Relaxed structures: Pm-3m HfRu(111) on Pn-3m SiC2N4(111)

4 cells of HfRu(111) on 1 of SiC2N4(111), with [01-1] along [10-1]; the film is strained by +3.1% and +3.1% in the plane and −2.3% along its normal. The learned potential PET-MAD placed the film on the substrate, for up to three pairs of terminations. DFT then relaxed up to 6 Å on each side of the interface, with the rest of the substrate held and the rest of the film rigid, and the same atoms of each slab alone.

The interface (20 C, 28 Hf, 40 N, 28 Ru and 10 Si atoms), relaxed in r2SCAN+rVV10:
126
Lattice="9.3895 0 0 -4.6948 8.1316 0 0 0 43.2" pbc="T T F"
N 8.793 0.703 6.543
C 9.077 0.356 7.639
C 7.084 3.463 7.843
N -1.151 3.871 7.779
N 6.001 3.001 7.86
C 2.34 4.25 8.041
N 1.425 5.08 7.994
Si -0.212 5.194 8.015
N -0.926 6.671 8.016
N 3.278 3.529 8.062
C -0.659 7.87 8.116
N 4.189 0.91 8.172
Si 4.546 2.525 8.612
N -4.589 8.114 8.778
N 4.724 2.707 10.229
Si 0.005 -0.001 10.411
N -0.004 1.574 11.048
N 3.327 7.348 11.043
N -3.327 7.349 11.054
C 0 2.711 11.426
C 4.695 2.711 11.426
C -2.347 6.776 11.426
C 2.347 6.776 11.426
N 0 3.844 11.826
N -1.366 6.21 11.826
N 1.366 6.21 11.826
Si 0 5.421 12.384
N 4.695 2.711 12.628
N 0 5.421 14.057
Si 4.695 2.711 14.301
N 3.329 1.922 14.858
N 6.061 1.922 14.858
N 4.695 4.288 14.858
C 2.347 1.355 15.259
C 7.042 1.355 15.259
C 0 5.421 15.259
C 4.695 5.421 15.259
N 1.366 0.789 15.66
N 8.024 0.789 15.66
N 4.695 6.554 15.66
Si 0 0 16.217
N 0 5.421 16.461
N 0 0 17.89
Si 0 5.421 18.134
N -1.366 4.632 18.692
N 1.366 4.632 18.692
N 0 6.998 18.692
C 0 0 19.092
C 4.695 0 19.092
C -2.347 4.066 19.092
C 2.347 4.066 19.092
N 4.705 1.131 19.488
N 3.323 3.487 19.48
N 6.056 3.494 19.458
Si 4.696 2.711 20.015
N 4.643 8.062 20.302
N 0.291 2.34 21.515
Si 0.499 0.677 21.716
N 4.739 2.767 21.693
N 2.128 0.263 22.005
C 0.412 3.423 22.055
N 0.511 4.516 22.584
C 4.415 2.754 22.843
C -2.049 7.872 22.983
N 9.034 0.074 23.119
C 3.197 7.778 23.436
N 2.121 7.344 23.776
N -1.511 7.339 23.936
N 4.153 2.739 24.038
Si 0.464 4.425 24.375
Ru 2.589 3.658 25.121
Ru -4.101 7.641 25.061
Ru 0.451 7.76 25.116
Ru -1.567 3.586 25.199
Hf 2.807 6.295 25.689
Hf 5.179 2.135 25.798
Hf -1.817 6.208 25.761
Hf 0.497 2.083 25.88
Ru 7.528 0.777 26.808
Ru 0.512 4.925 26.814
Ru 5.212 4.901 26.811
Ru 2.858 0.775 26.861
Hf 2.85 3.547 27.619
Hf -4.205 7.542 27.65
Hf 0.508 7.584 27.641
Hf -1.848 3.525 27.663
Ru 0.498 2.169 28.59
Ru 5.2 2.168 28.584
Ru -1.835 6.229 28.594
Ru 2.841 6.234 28.568
Hf 5.19 4.872 29.448
Hf 2.845 0.813 29.452
Hf 7.54 0.807 29.453
Hf 0.502 4.886 29.477
Ru -1.851 3.522 30.378
Ru 2.844 3.522 30.378
Ru -4.198 7.588 30.378
Ru 0.497 7.588 30.378
Hf 0.497 2.167 31.286
Hf 5.192 2.167 31.286
Hf -1.851 6.233 31.286
Hf 2.844 6.233 31.286
Ru 2.845 0.812 32.219
Ru 7.539 0.812 32.219
Ru 0.497 4.878 32.219
Ru 5.192 4.878 32.219
Hf -1.849 3.522 33.138
Hf 2.845 3.522 33.138
Hf -4.197 7.587 33.138
Hf 0.498 7.587 33.138
Ru 0.498 2.166 34.042
Ru 5.192 2.166 34.042
Ru -1.85 6.232 34.042
Ru 2.845 6.232 34.042
Hf 2.845 0.812 35.002
Hf 7.54 0.812 35.002
Hf 0.498 4.878 35.002
Hf 5.193 4.878 35.002
Ru -1.847 3.523 35.731
Ru 2.847 3.523 35.731
Ru -4.195 7.588 35.731
Ru 0.5 7.588 35.731
Hf 0.499 2.167 36.604
Hf 5.193 2.167 36.604
Hf -1.849 6.233 36.604
Hf 2.846 6.233 36.604

The slab of Pn-3m SiC2N4(111) alone (20 C, 40 N and 10 Si atoms), relaxed in r2SCAN+rVV10:
70
Lattice="9.3895 0 0 -4.6948 8.1316 0 0 0 30.24" pbc="T T F"
N 8.793 0.703 6.82
C 9.077 0.356 7.916
N 6.001 3.001 8.137
C 7.084 3.463 8.12
N -1.151 3.871 8.056
N 3.278 3.529 8.339
C 2.34 4.25 8.318
N 1.425 5.08 8.271
Si -0.212 5.194 8.292
N -0.926 6.671 8.293
N 4.189 0.91 8.449
C -0.659 7.87 8.393
Si 4.546 2.525 8.889
N -4.589 8.114 9.055
N 4.724 2.707 10.506
Si 0.005 -0.001 10.688
N -0.004 1.574 11.325
N -3.327 7.349 11.331
N 3.327 7.348 11.32
C 0 2.711 11.703
C 4.695 2.711 11.703
C -2.347 6.776 11.703
C 2.347 6.776 11.703
N 0 3.844 12.103
N -1.366 6.21 12.103
N 1.366 6.21 12.103
Si 0 5.421 12.661
N 4.695 2.711 12.905
N 0 5.421 14.334
Si 4.695 2.711 14.578
N 3.329 1.922 15.135
N 6.061 1.922 15.135
N 4.695 4.288 15.135
C 2.347 1.355 15.536
C 7.042 1.355 15.536
C 0 5.421 15.536
C 4.695 5.421 15.536
N 1.366 0.789 15.937
N 8.024 0.789 15.937
N 4.695 6.554 15.937
Si 0 0 16.494
N 0 5.421 16.738
N 0 0 18.167
Si 0 5.421 18.411
N -1.366 4.632 18.969
N 1.366 4.632 18.969
N 0 6.998 18.969
C 0 0 19.369
C 4.695 0 19.369
C -2.347 4.066 19.369
C 2.347 4.066 19.369
N 3.381 3.521 19.63
N 4.735 1.151 19.699
N 6.1 3.508 19.866
Si 4.678 2.713 20.386
N 0.042 0.042 20.574
N 4.488 2.699 22.038
Si 4.521 7.795 22.167
C 2.298 5.976 22.347
N 3.258 6.665 22.33
C 3.331 2.284 22.435
N 1.346 5.21 22.383
Si -0.231 4.922 22.591
N -1.254 6.186 22.672
C -2.406 6.598 22.73
N 2.268 1.916 22.804
N -3.506 7.031 22.827
C -0.646 2.217 22.924
N -0.797 3.427 22.856
N 8.727 1.031 23.043

The strained slab of Pm-3m HfRu(111) alone (28 Hf and 28 Ru atoms), relaxed in r2SCAN+rVV10:
56
Lattice="9.3895 0 0 -4.6948 8.1316 0 0 0 25.6" pbc="T T F"
Ru -1.864 3.481 7.107
Ru 2.83 3.477 7.107
Ru -4.21 7.542 7.107
Ru 0.487 7.547 7.107
Hf 0.472 2.131 7.774
Hf 5.168 2.131 7.774
Hf -1.873 6.198 7.774
Hf 2.821 6.196 7.774
Ru 2.83 0.77 8.684
Ru 7.525 0.771 8.684
Ru 0.483 4.837 8.684
Ru 5.178 4.837 8.684
Hf -1.871 3.485 9.548
Hf 2.824 3.485 9.548
Hf -4.218 7.551 9.548
Hf 0.476 7.551 9.548
Ru 0.476 2.13 10.478
Ru 5.171 2.13 10.479
Ru -1.871 6.196 10.478
Ru 2.823 6.196 10.479
Hf 2.823 0.775 11.364
Hf 7.518 0.775 11.364
Hf 0.476 4.841 11.364
Hf 5.171 4.841 11.364
Ru -1.873 3.487 12.288
Ru 2.822 3.487 12.288
Ru -4.22 7.553 12.288
Ru 0.475 7.553 12.288
Hf 0.475 2.132 13.196
Hf 5.17 2.132 13.196
Hf -1.873 6.197 13.196
Hf 2.822 6.197 13.196
Ru 2.823 0.776 14.129
Ru 7.517 0.776 14.129
Ru 0.475 4.842 14.129
Ru 5.17 4.842 14.129
Hf -1.872 3.486 15.048
Hf 2.823 3.486 15.048
Hf -4.219 7.552 15.048
Hf 0.476 7.552 15.048
Ru 0.475 2.131 15.953
Ru 5.17 2.131 15.953
Ru -1.872 6.197 15.953
Ru 2.823 6.197 15.953
Hf 2.823 0.776 16.912
Hf 7.518 0.776 16.912
Hf 0.476 4.842 16.912
Hf 5.17 4.842 16.912
Ru -1.87 3.487 17.642
Ru 2.825 3.487 17.642
Ru -4.217 7.553 17.642
Ru 0.478 7.553 17.642
Hf 0.477 2.132 18.515
Hf 5.171 2.132 18.515
Hf -1.871 6.198 18.515
Hf 2.824 6.198 18.515

The interface (20 C, 28 Hf, 40 N, 28 Ru and 10 Si atoms), relaxed in r2SCAN+rVV10:
126
Lattice="9.3895 0 0 -4.6948 8.1316 0 0 0 44.8" pbc="T T F"
N 8.793 0.703 7.273
C 9.077 0.356 8.368
N -1.151 3.871 8.509
N 6.001 3.001 8.59
C 7.084 3.463 8.572
N 1.425 5.08 8.724
Si -0.212 5.194 8.745
N -0.926 6.671 8.746
N 3.278 3.529 8.791
C 2.34 4.25 8.771
C -0.659 7.87 8.846
N 4.189 0.91 8.902
Si 4.546 2.525 9.341
N -4.589 8.114 9.507
N 4.724 2.707 10.958
Si 0.005 -0.001 11.141
N -0.004 1.574 11.778
N -3.327 7.349 11.783
N 3.327 7.348 11.773
C 0 2.711 12.155
C 4.695 2.711 12.155
C -2.347 6.776 12.155
C 2.347 6.776 12.155
N 0 3.844 12.556
N -1.366 6.21 12.556
N 1.366 6.21 12.556
Si 0 5.421 13.114
N 4.695 2.711 13.357
N 0 5.421 14.787
Si 4.695 2.711 15.03
N 3.329 1.922 15.588
N 6.061 1.922 15.588
N 4.695 4.288 15.588
C 2.347 1.355 15.989
C 7.042 1.355 15.989
C 0 5.421 15.989
C 4.695 5.421 15.989
N 1.366 0.789 16.389
N 8.024 0.789 16.389
N 4.695 6.554 16.389
Si 0 0 16.947
N 0 5.421 17.191
N 0 0 18.62
Si 0 5.421 18.864
N -1.366 4.632 19.421
N 1.366 4.632 19.421
N 0 6.998 19.421
C 0 0 19.822
C 4.695 0 19.822
C -2.347 4.066 19.822
C 2.347 4.066 19.822
N 4.707 1.137 20.196
N 3.333 3.498 20.202
N 6.064 3.487 20.197
Si 4.702 2.706 20.775
N 9.351 0.034 21.032
N 4.737 2.68 22.457
Si 8.75 0.408 22.555
N -0.749 2.091 22.799
N 2.54 7.808 22.817
C 3.897 3.198 23.193
C -0.783 3.187 23.305
N -2.076 6.656 23.289
C 1.573 7.281 23.312
C -3.101 7.251 23.359
N -4.158 7.866 23.652
N 3.075 3.703 23.915
N -0.868 4.264 23.885
N 0.598 6.81 23.886
Si -0.928 5.998 24.518
Hf -1.477 3.518 26.044
Hf 3.165 3.647 25.981
Hf 0.948 7.724 26.043
Hf -3.985 7.772 26.005
Ru -1.417 6.287 26.766
Ru 0.829 2.241 26.99
Ru 5.559 2.26 26.961
Ru 3.211 6.367 26.99
Hf 3.202 0.913 27.684
Hf 0.863 4.972 27.726
Hf 5.549 4.977 27.684
Hf 7.893 0.912 27.784
Ru -3.791 7.66 28.647
Ru 3.2 3.624 28.689
Ru -1.499 3.659 28.658
Ru 0.819 7.675 28.657
Hf 0.874 2.266 29.574
Hf 5.534 2.276 29.556
Hf -1.491 6.332 29.587
Hf 3.212 6.316 29.574
Ru 3.209 0.899 30.47
Ru 7.903 0.908 30.484
Ru 0.851 4.98 30.476
Ru 5.564 4.978 30.47
Hf -1.489 3.62 31.374
Hf 3.205 3.62 31.374
Hf -3.837 7.686 31.374
Hf 0.858 7.686 31.374
Ru 0.858 2.265 32.282
Ru 5.553 2.265 32.282
Ru -1.489 6.331 32.282
Ru 3.205 6.331 32.282
Hf 3.207 0.91 33.239
Hf 7.902 0.91 33.239
Hf 0.859 4.976 33.239
Hf 5.554 4.976 33.239
Ru -1.489 3.621 34.108
Ru 3.206 3.621 34.108
Ru -3.837 7.687 34.108
Ru 0.858 7.687 34.108
Hf 0.86 2.264 35.045
Hf 5.555 2.264 35.045
Hf -1.487 6.33 35.045
Hf 3.208 6.33 35.045
Ru 3.206 0.91 35.897
Ru 7.901 0.91 35.897
Ru 0.859 4.976 35.897
Ru 5.554 4.976 35.897
Hf -1.485 3.618 36.82
Hf 3.21 3.618 36.82
Hf -3.833 7.684 36.82
Hf 0.862 7.684 36.82
Ru 0.866 2.261 37.489
Ru 5.561 2.261 37.489
Ru -1.481 6.327 37.489
Ru 3.214 6.327 37.489

The strained slab of Pm-3m HfRu(111) alone (28 Hf and 28 Ru atoms), relaxed in r2SCAN+rVV10:
56
Lattice="9.3895 0 0 -4.6948 8.1316 0 0 0 25.6" pbc="T T F"
Hf -1.534 3.654 7.116
Hf 3.161 3.654 7.116
Hf -3.881 7.719 7.116
Hf 0.814 7.719 7.116
Ru 0.811 2.301 7.975
Ru 5.506 2.301 7.975
Ru -1.536 6.367 7.975
Ru 3.158 6.367 7.975
Hf 3.162 0.943 8.721
Hf 7.857 0.943 8.721
Hf 0.815 5.009 8.721
Hf 5.51 5.009 8.721
Ru -1.531 3.653 9.663
Ru 3.164 3.653 9.663
Ru -3.878 7.719 9.663
Ru 0.817 7.719 9.663
Hf 0.816 2.298 10.587
Hf 5.511 2.298 10.587
Hf -1.531 6.364 10.587
Hf 3.163 6.364 10.587
Ru 3.165 0.942 11.497
Ru 7.859 0.942 11.497
Ru 0.817 5.008 11.497
Ru 5.512 5.008 11.497
Hf -1.532 3.654 12.396
Hf 3.163 3.654 12.396
Hf -3.879 7.72 12.396
Hf 0.816 7.72 12.396
Ru 0.815 2.299 13.304
Ru 5.51 2.299 13.304
Ru -1.532 6.364 13.304
Ru 3.163 6.364 13.304
Hf 3.164 0.943 14.261
Hf 7.859 0.943 14.261
Hf 0.817 5.009 14.261
Hf 5.512 5.009 14.261
Ru -1.532 3.654 15.13
Ru 3.163 3.654 15.13
Ru -3.879 7.72 15.13
Ru 0.816 7.72 15.13
Hf 0.818 2.297 16.067
Hf 5.513 2.297 16.067
Hf -1.53 6.363 16.067
Hf 3.165 6.363 16.067
Ru 3.164 0.943 16.918
Ru 7.859 0.943 16.918
Ru 0.816 5.009 16.918
Ru 5.511 5.009 16.918
Hf -1.528 3.651 17.842
Hf 3.167 3.651 17.842
Hf -3.875 7.717 17.842
Hf 0.82 7.717 17.842
Ru 0.824 2.295 18.51
Ru 5.519 2.295 18.51
Ru -1.524 6.361 18.51
Ru 3.171 6.361 18.51
